Relaxed structures from a DFT study of an adlayer of (CH3)3CN on Mo/N-terminated β-Mo2N(001)

They can include metastable forms and reference structures, such as a clean host or a free molecule. Learned potentials proposed many of the starting structures, and made any amorphous part.

A slab (C4H9Mo72N37), relaxed in rev-vdW-DF2 with the first 72 atoms held:
122
Lattice="12.0037 0 0 -3.0009 9.0027 0 0 0 30" pbc="T T F"
Mo 1.511 1.5 6
Mo 7.512 1.5 6
Mo -1.49 4.501 6
Mo 4.511 4.501 6
Mo 1.51 7.502 6
Mo 7.512 7.502 6
N 0.01 0 6.094
N 6.012 0 6.094
N 3.011 3.001 6.094
N 9.013 3.001 6.094
N 0.01 6.002 6.094
N 6.012 6.002 6.094
Mo 4.511 1.5 6.189
Mo 10.513 1.5 6.189
Mo 1.511 4.501 6.189
Mo 7.512 4.501 6.189
Mo -1.49 7.502 6.189
Mo 4.511 7.502 6.189
Mo 3.011 0 7.997
Mo 9.013 0 7.997
Mo 0.01 3.001 7.997
Mo 6.012 3.001 7.997
Mo 3.011 6.002 7.997
Mo 9.013 6.002 7.997
N 1.511 1.5 8.091
N 7.512 1.5 8.091
N -1.49 4.501 8.091
N 4.511 4.501 8.091
N 1.51 7.502 8.091
N 7.512 7.502 8.091
Mo 0.01 0 8.185
Mo 6.012 0 8.185
Mo 3.011 3.001 8.185
Mo 9.013 3.001 8.185
Mo 0.01 6.002 8.185
Mo 6.012 6.002 8.185
Mo 4.511 1.5 9.993
Mo 10.513 1.5 9.993
Mo 1.511 4.501 9.993
Mo 7.512 4.501 9.993
Mo -1.49 7.502 9.993
Mo 4.511 7.502 9.993
N 3.011 0 10.088
N 9.013 0 10.088
N 0.01 3.001 10.088
N 6.012 3.001 10.088
N 3.011 6.002 10.088
N 9.013 6.002 10.088
Mo 1.511 1.5 10.182
Mo 7.512 1.5 10.182
Mo -1.49 4.501 10.182
Mo 4.511 4.501 10.182
Mo 1.51 7.502 10.182
Mo 7.512 7.502 10.182
Mo 0.01 0 11.99
Mo 6.012 0 11.99
Mo 3.011 3.001 11.99
Mo 9.013 3.001 11.99
Mo 0.01 6.002 11.99
Mo 6.012 6.002 11.99
N 4.511 1.5 12.084
N 10.513 1.5 12.084
N 1.511 4.501 12.084
N 7.512 4.501 12.084
N -1.49 7.502 12.084
N 4.511 7.502 12.084
Mo 3.011 0 12.178
Mo 9.013 0 12.178
Mo 0.01 3.001 12.178
Mo 6.012 3.001 12.178
Mo 3.011 6.002 12.178
Mo 9.013 6.002 12.178
N 6.013 0.007 14.059
N 3.013 2.994 14.059
N 9.001 3.012 14.077
N 0.026 5.986 14.054
N 5.999 6.02 14.057
N -2.979 8.991 14.079
Mo 1.508 1.496 14.177
Mo 7.514 1.507 14.182
Mo 10.512 1.498 14.179
Mo -1.485 4.486 14.169
Mo 1.563 4.542 14.247
Mo 4.5 4.51 14.153
Mo 1.524 7.493 14.152
Mo 7.506 7.519 14.179
Mo 4.512 1.5 14.277
Mo 7.513 4.516 14.251
Mo -1.491 7.485 14.251
Mo 4.465 7.466 14.253
Mo 9.107 0.104 16.04
Mo -0.092 2.888 16.049
Mo 6.026 3.026 15.995
Mo 3.012 6.003 15.995
Mo 9.014 6.002 15.992
Mo -0.003 8.979 15.992
Mo 11.887 0.109 16.087
Mo 9.135 2.884 16.087
Mo 3.011 3.01 16.059
Mo 0.012 6.004 16.051
Mo 6.013 5.988 16.053
Mo 3.002 8.994 16.058
N 1.569 1.484 16.318
N 7.455 1.51 16.324
N -1.489 4.549 16.315
N 4.501 4.512 16.335
N 1.519 7.487 16.336
N 7.503 7.458 16.328
N 10.536 1.53 17.22
C 10.516 1.481 18.726
H 6.5 8.548 18.794
H -2.962 8.919 18.814
H 8.398 0.958 18.859
H 0.685 1.578 18.942
H 9.345 3.316 18.927
H -0.894 3.57 18.968
C 9.373 0.567 19.19
C -0.152 0.924 19.231
C 10.301 2.892 19.285
H 9.352 0.495 20.29
H -0.158 0.827 20.328
H 10.269 2.872 20.386

A slab (C4H9Mo72N37), relaxed in rev-vdW-DF2 with the first 72 atoms held:
122
Lattice="12.0037 0 0 -3.0009 9.0027 0 0 0 30" pbc="T T F"
Mo 1.511 1.5 6
Mo 7.512 1.5 6
Mo -1.49 4.501 6
Mo 4.511 4.501 6
Mo 1.51 7.502 6
Mo 7.512 7.502 6
N 0.01 0 6.094
N 6.012 0 6.094
N 3.011 3.001 6.094
N 9.013 3.001 6.094
N 0.01 6.002 6.094
N 6.012 6.002 6.094
Mo 4.511 1.5 6.189
Mo 10.513 1.5 6.189
Mo 1.511 4.501 6.189
Mo 7.512 4.501 6.189
Mo -1.49 7.502 6.189
Mo 4.511 7.502 6.189
Mo 3.011 0 7.997
Mo 9.013 0 7.997
Mo 0.01 3.001 7.997
Mo 6.012 3.001 7.997
Mo 3.011 6.002 7.997
Mo 9.013 6.002 7.997
N 1.511 1.5 8.091
N 7.512 1.5 8.091
N -1.49 4.501 8.091
N 4.511 4.501 8.091
N 1.51 7.502 8.091
N 7.512 7.502 8.091
Mo 0.01 0 8.185
Mo 6.012 0 8.185
Mo 3.011 3.001 8.185
Mo 9.013 3.001 8.185
Mo 0.01 6.002 8.185
Mo 6.012 6.002 8.185
Mo 4.511 1.5 9.993
Mo 10.513 1.5 9.993
Mo 1.511 4.501 9.993
Mo 7.512 4.501 9.993
Mo -1.49 7.502 9.993
Mo 4.511 7.502 9.993
N 3.011 0 10.088
N 9.013 0 10.088
N 0.01 3.001 10.088
N 6.012 3.001 10.088
N 3.011 6.002 10.088
N 9.013 6.002 10.088
Mo 1.511 1.5 10.182
Mo 7.512 1.5 10.182
Mo -1.49 4.501 10.182
Mo 4.511 4.501 10.182
Mo 1.51 7.502 10.182
Mo 7.512 7.502 10.182
Mo 0.01 0 11.99
Mo 6.012 0 11.99
Mo 3.011 3.001 11.99
Mo 9.013 3.001 11.99
Mo 0.01 6.002 11.99
Mo 6.012 6.002 11.99
N 4.511 1.5 12.084
N 10.513 1.5 12.084
N 1.511 4.501 12.084
N 7.512 4.501 12.084
N -1.49 7.502 12.084
N 4.511 7.502 12.084
Mo 3.011 0 12.178
Mo 9.013 0 12.178
Mo 0.01 3.001 12.178
Mo 6.012 3.001 12.178
Mo 3.011 6.002 12.178
Mo 9.013 6.002 12.178
N -0.003 0.018 14.056
N 3.023 2.989 14.079
N 9.014 3.008 14.059
N -0.002 6.013 14.076
N 6.013 5.995 14.059
N 3.026 8.986 14.055
Mo 1.504 1.516 14.178
Mo 7.525 1.491 14.152
Mo -1.489 4.508 14.181
Mo 1.509 4.498 14.179
Mo 4.51 4.496 14.178
Mo 1.515 7.487 14.169
Mo 4.564 7.543 14.246
Mo 7.501 7.511 14.153
Mo 4.511 1.484 14.251
Mo 10.467 1.464 14.253
Mo 7.512 4.5 14.277
Mo -1.489 7.518 14.251
Mo 9.013 0.001 15.995
Mo 6 2.978 15.992
Mo 0.104 3.107 16.04
Mo 2.909 5.889 16.048
Mo 9.026 6.026 15.995
Mo 0.01 9.002 15.992
Mo 6.015 0.001 16.051
Mo 9.005 2.992 16.057
Mo 2.887 3.111 16.087
Mo 0.135 5.887 16.087
Mo 6.013 6.011 16.059
Mo -2.988 8.988 16.053
N 1.501 1.458 16.328
N 7.522 1.486 16.335
N 4.57 4.486 16.32
N 10.457 4.513 16.322
N 7.502 7.514 16.335
N 1.512 7.551 16.316
N 1.532 4.534 17.219
C 1.521 4.479 18.725
H 0.392 2.608 18.786
H 2.951 2.824 18.791
H -0.623 4.082 18.876
H 3.699 4.444 18.925
H 0.466 6.38 18.948
H 2.243 6.526 18.972
C 0.33 3.633 19.195
C 2.826 3.84 19.214
C 1.397 5.897 19.294
H 0.317 3.549 20.293
H 2.822 3.733 20.311
H 1.378 5.872 20.395

A slab (C4H9Mo72N37), relaxed in rev-vdW-DF2 with the first 72 atoms held:
122
Lattice="12.0037 0 0 -3.0009 9.0027 0 0 0 30" pbc="T T F"
Mo 1.511 1.5 6
Mo 7.512 1.5 6
Mo -1.49 4.501 6
Mo 4.511 4.501 6
Mo 1.51 7.502 6
Mo 7.512 7.502 6
N 0.01 0 6.094
N 6.012 0 6.094
N 3.011 3.001 6.094
N 9.013 3.001 6.094
N 0.01 6.002 6.094
N 6.012 6.002 6.094
Mo 4.511 1.5 6.189
Mo 10.513 1.5 6.189
Mo 1.511 4.501 6.189
Mo 7.512 4.501 6.189
Mo -1.49 7.502 6.189
Mo 4.511 7.502 6.189
Mo 3.011 0 7.997
Mo 9.013 0 7.997
Mo 0.01 3.001 7.997
Mo 6.012 3.001 7.997
Mo 3.011 6.002 7.997
Mo 9.013 6.002 7.997
N 1.511 1.5 8.091
N 7.512 1.5 8.091
N -1.49 4.501 8.091
N 4.511 4.501 8.091
N 1.51 7.502 8.091
N 7.512 7.502 8.091
Mo 0.01 0 8.185
Mo 6.012 0 8.185
Mo 3.011 3.001 8.185
Mo 9.013 3.001 8.185
Mo 0.01 6.002 8.185
Mo 6.012 6.002 8.185
Mo 4.511 1.5 9.993
Mo 10.513 1.5 9.993
Mo 1.511 4.501 9.993
Mo 7.512 4.501 9.993
Mo -1.49 7.502 9.993
Mo 4.511 7.502 9.993
N 3.011 0 10.088
N 9.013 0 10.088
N 0.01 3.001 10.088
N 6.012 3.001 10.088
N 3.011 6.002 10.088
N 9.013 6.002 10.088
Mo 1.511 1.5 10.182
Mo 7.512 1.5 10.182
Mo -1.49 4.501 10.182
Mo 4.511 4.501 10.182
Mo 1.51 7.502 10.182
Mo 7.512 7.502 10.182
Mo 0.01 0 11.99
Mo 6.012 0 11.99
Mo 3.011 3.001 11.99
Mo 9.013 3.001 11.99
Mo 0.01 6.002 11.99
Mo 6.012 6.002 11.99
N 4.511 1.5 12.084
N 10.513 1.5 12.084
N 1.511 4.501 12.084
N 7.512 4.501 12.084
N -1.49 7.502 12.084
N 4.511 7.502 12.084
Mo 3.011 0 12.178
Mo 9.013 0 12.178
Mo 0.01 3.001 12.178
Mo 6.012 3.001 12.178
Mo 3.011 6.002 12.178
Mo 9.013 6.002 12.178
N -0.005 0.017 14.055
N 3.023 2.99 14.076
N 9.011 3.008 14.059
N -0.002 6.013 14.079
N 6.011 5.995 14.059
N 3.024 8.985 14.056
Mo 1.506 1.516 14.169
Mo 7.524 1.491 14.153
Mo 10.46 1.46 14.247
Mo -1.489 4.506 14.178
Mo 1.512 4.505 14.18
Mo 4.509 4.495 14.181
Mo 1.517 7.486 14.179
Mo 7.5 7.511 14.152
Mo 4.51 1.485 14.251
Mo 7.513 4.503 14.277
Mo -1.491 7.519 14.252
Mo 4.557 7.539 14.253
Mo 3.011 0.001 15.992
Mo 9.011 -0.001 15.995
Mo 5.998 2.976 15.995
Mo 0.112 3.114 16.048
Mo 2.917 5.896 16.04
Mo 9.024 6.025 15.992
Mo 0.006 -0.001 16.051
Mo 6.008 0.015 16.053
Mo 9.011 2.992 16.059
Mo 2.886 3.116 16.087
Mo 0.134 5.892 16.087
Mo 6.019 6.011 16.057
N 1.509 1.452 16.315
N 7.522 1.489 16.335
N 4.568 4.49 16.322
N 10.454 4.517 16.32
N 1.52 7.545 16.329
N 7.503 7.517 16.335
N 1.49 4.468 17.22
C 1.498 4.519 18.726
H 0.067 6.174 18.784
H 2.629 6.39 18.795
H -0.679 4.553 18.927
H 3.643 4.914 18.879
H 0.776 2.472 18.965
H 2.553 2.619 18.951
C 0.193 5.16 19.213
C 2.69 5.363 19.2
C 1.62 3.101 19.293
H 0.197 5.272 20.309
H 2.702 5.442 20.299
H 1.633 3.123 20.394

A slab (C8H18Mo72N38), relaxed in rev-vdW-DF2 with the first 72 atoms held:
136
Lattice="12.0037 0 0 -3.0009 9.0027 0 0 0 30" pbc="T T F"
Mo 1.511 1.5 6
Mo 7.512 1.5 6
Mo -1.49 4.501 6
Mo 4.511 4.501 6
Mo 1.51 7.502 6
Mo 7.512 7.502 6
N 0.01 0 6.094
N 6.012 0 6.094
N 3.011 3.001 6.094
N 9.013 3.001 6.094
N 0.01 6.002 6.094
N 6.012 6.002 6.094
Mo 4.511 1.5 6.189
Mo 10.513 1.5 6.189
Mo 1.511 4.501 6.189
Mo 7.512 4.501 6.189
Mo -1.49 7.502 6.189
Mo 4.511 7.502 6.189
Mo 3.011 0 7.997
Mo 9.013 0 7.997
Mo 0.01 3.001 7.997
Mo 6.012 3.001 7.997
Mo 3.011 6.002 7.997
Mo 9.013 6.002 7.997
N 1.511 1.5 8.091
N 7.512 1.5 8.091
N -1.49 4.501 8.091
N 4.511 4.501 8.091
N 1.51 7.502 8.091
N 7.512 7.502 8.091
Mo 0.01 0 8.185
Mo 6.012 0 8.185
Mo 3.011 3.001 8.185
Mo 9.013 3.001 8.185
Mo 0.01 6.002 8.185
Mo 6.012 6.002 8.185
Mo 4.511 1.5 9.993
Mo 10.513 1.5 9.993
Mo 1.511 4.501 9.993
Mo 7.512 4.501 9.993
Mo -1.49 7.502 9.993
Mo 4.511 7.502 9.993
N 3.011 0 10.088
N 9.013 0 10.088
N 0.01 3.001 10.088
N 6.012 3.001 10.088
N 3.011 6.002 10.088
N 9.013 6.002 10.088
Mo 1.511 1.5 10.182
Mo 7.512 1.5 10.182
Mo -1.49 4.501 10.182
Mo 4.511 4.501 10.182
Mo 1.51 7.502 10.182
Mo 7.512 7.502 10.182
Mo 0.01 0 11.99
Mo 6.012 0 11.99
Mo 3.011 3.001 11.99
Mo 9.013 3.001 11.99
Mo 0.01 6.002 11.99
Mo 6.012 6.002 11.99
N 4.511 1.5 12.084
N 10.513 1.5 12.084
N 1.511 4.501 12.084
N 7.512 4.501 12.084
N -1.49 7.502 12.084
N 4.511 7.502 12.084
Mo 3.011 0 12.178
Mo 9.013 0 12.178
Mo 0.01 3.001 12.178
Mo 6.012 3.001 12.178
Mo 3.011 6.002 12.178
Mo 9.013 6.002 12.178
N 3.003 3.006 14.072
N 9.004 3.006 14.072
N 0.013 5.999 14.055
N 6.015 6 14.055
N -2.977 8.994 14.075
N 3.024 8.994 14.075
Mo 1.505 1.506 14.178
Mo 4.507 1.494 14.185
Mo 7.506 1.506 14.178
Mo 10.509 1.495 14.185
Mo 4.492 4.5 14.171
Mo 10.494 4.5 14.171
Mo 1.57 4.552 14.23
Mo 7.572 4.552 14.23
Mo -1.525 7.463 14.247
Mo 1.529 7.507 14.174
Mo 4.476 7.463 14.247
Mo 7.531 7.507 14.174
Mo 3.091 0.076 16.021
Mo 9.093 0.075 16.021
Mo -0.097 2.9 16.049
Mo 5.905 2.899 16.049
Mo 0.024 5.975 16.042
Mo 3.018 6.008 16.001
Mo 6.025 5.976 16.042
Mo 9.02 6.008 16.001
Mo 5.837 0.101 16.091
Mo 11.839 0.103 16.091
Mo 3.161 2.883 16.086
Mo 9.163 2.885 16.087
N 1.52 1.487 16.28
N 7.522 1.485 16.28
N -1.494 4.556 16.34
N 4.509 4.556 16.338
N 1.5 7.444 16.346
N 7.502 7.444 16.346
N 4.59 1.561 17.253
N 10.591 1.562 17.254
H 2.655 0.415 18.755
H 8.634 0.458 18.758
C 4.526 1.539 18.753
C 10.53 1.535 18.754
H 2.898 2.998 18.825
H 8.936 3.031 18.845
H 1.12 8.4 18.908
H 7.075 8.406 18.897
H 0.369 0.392 18.97
H 6.394 0.442 18.984
H 0.6 2.162 19.01
H 6.584 2.216 19.014
H 4.528 3.713 18.973
H 10.584 3.708 18.986
C 3.661 0.353 19.205
C 9.64 0.367 19.202
C -0.065 1.343 19.327
C 5.936 1.384 19.333
C 3.906 2.85 19.256
C 9.944 2.857 19.267
H 3.535 0.348 20.3
H 9.518 0.357 20.298
H -0.092 1.313 20.428
H 5.906 1.361 20.434
H 3.798 2.837 20.352
H 9.843 2.84 20.364

A slab (C8H18Mo72N38), relaxed in rev-vdW-DF2 with the first 72 atoms held:
136
Lattice="12.0037 0 0 -3.0009 9.0027 0 0 0 30" pbc="T T F"
Mo 1.511 1.5 6
Mo 7.512 1.5 6
Mo -1.49 4.501 6
Mo 4.511 4.501 6
Mo 1.51 7.502 6
Mo 7.512 7.502 6
N 0.01 0 6.094
N 6.012 0 6.094
N 3.011 3.001 6.094
N 9.013 3.001 6.094
N 0.01 6.002 6.094
N 6.012 6.002 6.094
Mo 4.511 1.5 6.189
Mo 10.513 1.5 6.189
Mo 1.511 4.501 6.189
Mo 7.512 4.501 6.189
Mo -1.49 7.502 6.189
Mo 4.511 7.502 6.189
Mo 3.011 0 7.997
Mo 9.013 0 7.997
Mo 0.01 3.001 7.997
Mo 6.012 3.001 7.997
Mo 3.011 6.002 7.997
Mo 9.013 6.002 7.997
N 1.511 1.5 8.091
N 7.512 1.5 8.091
N -1.49 4.501 8.091
N 4.511 4.501 8.091
N 1.51 7.502 8.091
N 7.512 7.502 8.091
Mo 0.01 0 8.185
Mo 6.012 0 8.185
Mo 3.011 3.001 8.185
Mo 9.013 3.001 8.185
Mo 0.01 6.002 8.185
Mo 6.012 6.002 8.185
Mo 4.511 1.5 9.993
Mo 10.513 1.5 9.993
Mo 1.511 4.501 9.993
Mo 7.512 4.501 9.993
Mo -1.49 7.502 9.993
Mo 4.511 7.502 9.993
N 3.011 0 10.088
N 9.013 0 10.088
N 0.01 3.001 10.088
N 6.012 3.001 10.088
N 3.011 6.002 10.088
N 9.013 6.002 10.088
Mo 1.511 1.5 10.182
Mo 7.512 1.5 10.182
Mo -1.49 4.501 10.182
Mo 4.511 4.501 10.182
Mo 1.51 7.502 10.182
Mo 7.512 7.502 10.182
Mo 0.01 0 11.99
Mo 6.012 0 11.99
Mo 3.011 3.001 11.99
Mo 9.013 3.001 11.99
Mo 0.01 6.002 11.99
Mo 6.012 6.002 11.99
N 4.511 1.5 12.084
N 10.513 1.5 12.084
N 1.511 4.501 12.084
N 7.512 4.501 12.084
N -1.49 7.502 12.084
N 4.511 7.502 12.084
Mo 3.011 0 12.178
Mo 9.013 0 12.178
Mo 0.01 3.001 12.178
Mo 6.012 3.001 12.178
Mo 3.011 6.002 12.178
Mo 9.013 6.002 12.178
N 3.003 3.006 14.071
N 9.005 3.006 14.071
N 0.013 6 14.055
N 6.015 6 14.055
N -2.977 8.994 14.075
N 3.025 8.994 14.075
Mo 1.504 1.507 14.177
Mo 4.507 1.494 14.185
Mo 7.506 1.507 14.177
Mo 10.509 1.494 14.184
Mo 4.491 4.501 14.171
Mo 10.493 4.501 14.171
Mo 1.571 4.552 14.23
Mo 7.573 4.552 14.229
Mo -1.524 7.463 14.248
Mo 1.529 7.507 14.175
Mo 4.477 7.463 14.248
Mo 7.53 7.508 14.174
Mo 3.089 0.075 16.019
Mo 9.092 0.077 16.02
Mo -0.097 2.899 16.048
Mo 5.905 2.9 16.049
Mo 0.026 5.971 16.042
Mo 3.018 6.009 16.001
Mo 6.028 5.971 16.042
Mo 9.02 6.009 16.001
Mo 5.837 0.1 16.091
Mo 11.839 0.1 16.091
Mo 3.162 2.881 16.086
Mo 9.162 2.882 16.086
N 1.52 1.485 16.279
N 7.521 1.485 16.279
N -1.495 4.555 16.338
N 4.507 4.556 16.339
N 1.498 7.444 16.347
N 7.5 7.444 16.346
N 4.594 1.566 17.253
N 10.593 1.562 17.252
H 8.654 0.429 18.758
H 2.641 0.458 18.757
C 4.536 1.538 18.753
C 10.532 1.54 18.753
H 2.941 3.033 18.842
H 8.913 3.011 18.83
H 1.083 8.409 18.895
H 7.113 8.404 18.904
H 0.388 0.43 18.978
H 6.379 0.397 18.968
H 0.591 2.202 19.005
H 6.609 2.166 19.005
H 4.588 3.71 18.983
H 10.549 3.714 18.976
C 3.647 0.369 19.201
C 9.661 0.359 19.205
C 5.944 1.347 19.324
C -0.062 1.375 19.328
C 3.949 2.86 19.265
C 9.922 2.854 19.258
H 3.527 0.359 20.297
H 9.539 0.352 20.3
H 5.92 1.32 20.425
H -0.088 1.354 20.429
H 3.847 2.843 20.362
H 9.815 2.84 20.354

A slab (C8H18Mo72N38), relaxed in rev-vdW-DF2 with the first 72 atoms held:
136
Lattice="12.0037 0 0 -3.0009 9.0027 0 0 0 30" pbc="T T F"
Mo 1.511 1.5 6
Mo 7.512 1.5 6
Mo -1.49 4.501 6
Mo 4.511 4.501 6
Mo 1.51 7.502 6
Mo 7.512 7.502 6
N 0.01 0 6.094
N 6.012 0 6.094
N 3.011 3.001 6.094
N 9.013 3.001 6.094
N 0.01 6.002 6.094
N 6.012 6.002 6.094
Mo 4.511 1.5 6.189
Mo 10.513 1.5 6.189
Mo 1.511 4.501 6.189
Mo 7.512 4.501 6.189
Mo -1.49 7.502 6.189
Mo 4.511 7.502 6.189
Mo 3.011 0 7.997
Mo 9.013 0 7.997
Mo 0.01 3.001 7.997
Mo 6.012 3.001 7.997
Mo 3.011 6.002 7.997
Mo 9.013 6.002 7.997
N 1.511 1.5 8.091
N 7.512 1.5 8.091
N -1.49 4.501 8.091
N 4.511 4.501 8.091
N 1.51 7.502 8.091
N 7.512 7.502 8.091
Mo 0.01 0 8.185
Mo 6.012 0 8.185
Mo 3.011 3.001 8.185
Mo 9.013 3.001 8.185
Mo 0.01 6.002 8.185
Mo 6.012 6.002 8.185
Mo 4.511 1.5 9.993
Mo 10.513 1.5 9.993
Mo 1.511 4.501 9.993
Mo 7.512 4.501 9.993
Mo -1.49 7.502 9.993
Mo 4.511 7.502 9.993
N 3.011 0 10.088
N 9.013 0 10.088
N 0.01 3.001 10.088
N 6.012 3.001 10.088
N 3.011 6.002 10.088
N 9.013 6.002 10.088
Mo 1.511 1.5 10.182
Mo 7.512 1.5 10.182
Mo -1.49 4.501 10.182
Mo 4.511 4.501 10.182
Mo 1.51 7.502 10.182
Mo 7.512 7.502 10.182
Mo 0.01 0 11.99
Mo 6.012 0 11.99
Mo 3.011 3.001 11.99
Mo 9.013 3.001 11.99
Mo 0.01 6.002 11.99
Mo 6.012 6.002 11.99
N 4.511 1.5 12.084
N 10.513 1.5 12.084
N 1.511 4.501 12.084
N 7.512 4.501 12.084
N -1.49 7.502 12.084
N 4.511 7.502 12.084
Mo 3.011 0 12.178
Mo 9.013 0 12.178
Mo 0.01 3.001 12.178
Mo 6.012 3.001 12.178
Mo 3.011 6.002 12.178
Mo 9.013 6.002 12.178
N 0.01 0 14.054
N 6.012 0 14.056
N 3.022 2.994 14.074
N 9.023 2.995 14.071
N -0.001 6.008 14.071
N 6 6.008 14.074
Mo 1.528 1.505 14.173
Mo 4.462 1.455 14.237
Mo 7.528 1.504 14.172
Mo 10.467 1.455 14.238
Mo -1.491 4.502 14.181
Mo 1.512 4.502 14.185
Mo 4.511 4.501 14.184
Mo 7.51 4.501 14.185
Mo -1.445 7.548 14.238
Mo 1.494 7.498 14.172
Mo 4.561 7.548 14.237
Mo 7.494 7.498 14.173
Mo 0.01 0 16.04
Mo 3.012 0.002 16
Mo 6.012 0 16.044
Mo 0.109 3.094 16.028
Mo 8.912 5.91 16.027
Mo 6.011 9.001 16
Mo 2.853 3.111 16.093
Mo 6.116 3.1 16.053
Mo 8.855 3.105 16.082
Mo 0.167 5.898 16.082
Mo 2.905 5.904 16.053
Mo 6.169 5.893 16.092
N 1.506 1.446 16.345
N 7.51 1.441 16.341
N -1.491 4.502 16.282
N 4.511 4.502 16.289
N 1.511 7.562 16.341
N 7.516 7.557 16.345
N 1.51 4.522 17.247
N 7.512 4.481 17.247
C 1.405 4.515 18.747
C 7.611 4.49 18.748
H 9.126 2.906 18.788
H -0.555 3.55 18.757
H 9.575 5.445 18.764
H -0.118 6.092 18.777
H 0.824 2.412 18.876
H 8.201 6.59 18.874
H 7.448 2.321 18.969
H 3.204 3.313 19.005
H 5.534 3.939 19.041
H 3.478 5.075 19.048
H 5.816 5.7 18.996
H 1.556 6.685 18.966
C 8.14 3.134 19.237
C 0.448 3.398 19.191
C 8.572 5.602 19.193
C 0.867 5.869 19.232
C 6.228 4.737 19.347
C 2.787 4.276 19.353
H 8.272 3.138 20.331
H 0.339 3.387 20.288
H 8.675 5.616 20.291
H 0.729 5.865 20.325
H 6.272 4.764 20.448
H 2.739 4.25 20.453

A slab (C12H27Mo72N39), relaxed in rev-vdW-DF2 with the first 72 atoms held:
150
Lattice="12.0037 0 0 -3.0009 9.0027 0 0 0 30" pbc="T T F"
Mo 1.511 1.5 6
Mo 7.512 1.5 6
Mo -1.49 4.501 6
Mo 4.511 4.501 6
Mo 1.51 7.502 6
Mo 7.512 7.502 6
N 0.01 0 6.094
N 6.012 0 6.094
N 3.011 3.001 6.094
N 9.013 3.001 6.094
N 0.01 6.002 6.094
N 6.012 6.002 6.094
Mo 4.511 1.5 6.189
Mo 10.513 1.5 6.189
Mo 1.511 4.501 6.189
Mo 7.512 4.501 6.189
Mo -1.49 7.502 6.189
Mo 4.511 7.502 6.189
Mo 3.011 0 7.997
Mo 9.013 0 7.997
Mo 0.01 3.001 7.997
Mo 6.012 3.001 7.997
Mo 3.011 6.002 7.997
Mo 9.013 6.002 7.997
N 1.511 1.5 8.091
N 7.512 1.5 8.091
N -1.49 4.501 8.091
N 4.511 4.501 8.091
N 1.51 7.502 8.091
N 7.512 7.502 8.091
Mo 0.01 0 8.185
Mo 6.012 0 8.185
Mo 3.011 3.001 8.185
Mo 9.013 3.001 8.185
Mo 0.01 6.002 8.185
Mo 6.012 6.002 8.185
Mo 4.511 1.5 9.993
Mo 10.513 1.5 9.993
Mo 1.511 4.501 9.993
Mo 7.512 4.501 9.993
Mo -1.49 7.502 9.993
Mo 4.511 7.502 9.993
N 3.011 0 10.088
N 9.013 0 10.088
N 0.01 3.001 10.088
N 6.012 3.001 10.088
N 3.011 6.002 10.088
N 9.013 6.002 10.088
Mo 1.511 1.5 10.182
Mo 7.512 1.5 10.182
Mo -1.49 4.501 10.182
Mo 4.511 4.501 10.182
Mo 1.51 7.502 10.182
Mo 7.512 7.502 10.182
Mo 0.01 0 11.99
Mo 6.012 0 11.99
Mo 3.011 3.001 11.99
Mo 9.013 3.001 11.99
Mo 0.01 6.002 11.99
Mo 6.012 6.002 11.99
N 4.511 1.5 12.084
N 10.513 1.5 12.084
N 1.511 4.501 12.084
N 7.512 4.501 12.084
N -1.49 7.502 12.084
N 4.511 7.502 12.084
Mo 3.011 0 12.178
Mo 9.013 0 12.178
Mo 0.01 3.001 12.178
Mo 6.012 3.001 12.178
Mo 3.011 6.002 12.178
Mo 9.013 6.002 12.178
N 0.017 6.024 14.046
N 6.027 0.009 14.098
Mo 1.482 1.524 14.147
N 3 3.017 14.056
N 9.018 2.999 14.079
Mo 10.499 4.498 14.128
N 6.027 5.995 14.068
N -2.978 8.994 14.082
Mo 4.557 1.534 14.185
Mo 7.547 1.501 14.223
Mo 10.544 1.528 14.17
Mo 1.553 4.54 14.207
Mo 4.489 4.517 14.171
Mo 7.569 4.524 14.213
Mo 1.56 7.479 14.198
Mo 4.481 7.489 14.202
Mo 7.534 7.499 14.2
Mo -1.572 7.441 14.26
Mo 3.116 0.113 15.995
Mo -0.068 2.947 16
Mo 5.911 2.857 16.017
Mo 0.027 5.987 16.029
Mo 9.036 6.012 15.991
Mo 3.145 6.157 16.044
Mo 5.846 0.043 16.13
Mo 11.774 0.166 16.118
Mo 3.15 2.847 16.062
Mo 9.19 2.81 16.102
Mo 5.891 6.097 16.07
Mo 5.884 8.847 16.129
N 1.491 1.488 16.26
N 7.507 1.474 16.346
N -1.503 4.545 16.287
N 4.516 4.48 16.289
N 7.544 7.453 16.346
N 1.463 7.437 16.367
N 4.428 1.407 17.261
N 10.78 1.842 17.341
N 4.708 7.327 17.355
H 6.227 5.273 18.461
H 3.696 5.097 18.568
C 4.34 1.446 18.758
H 2.18 1.604 18.836
C 10.77 2.032 18.825
H 3.009 3.183 18.752
C 4.822 6.943 18.811
H 8.633 1.587 18.912
H 0.668 3.124 18.86
H 9.017 3.324 18.865
H -0.774 4.168 18.851
H 7.017 6.824 18.86
H 2.107 8.416 18.922
H 6.491 1.765 18.959
H 5.52 3.255 18.955
H 2.684 6.495 19.02
H 0.343 8.53 18.996
C 6.144 6.191 19.075
H 0.339 0.575 19.198
C 3.058 2.165 19.18
C -0.356 3.229 19.241
C 3.658 6.01 19.18
H 7.709 8.886 19.183
C 4.28 0.019 19.311
C 5.55 2.211 19.307
C 9.336 2.346 19.274
C 11.297 0.758 19.496
H 3.952 8.819 19.502
H 5.724 8.748 19.597
C 4.804 8.168 19.721
H 6.2 5.87 20.13
H 3.717 5.706 20.239
H 3.004 2.268 20.277
H -0.31 3.303 20.342
H 4.33 0.014 20.412
H 5.554 2.224 20.41
H 9.259 2.406 20.373
H 11.259 0.833 20.595
H 4.739 7.862 20.779
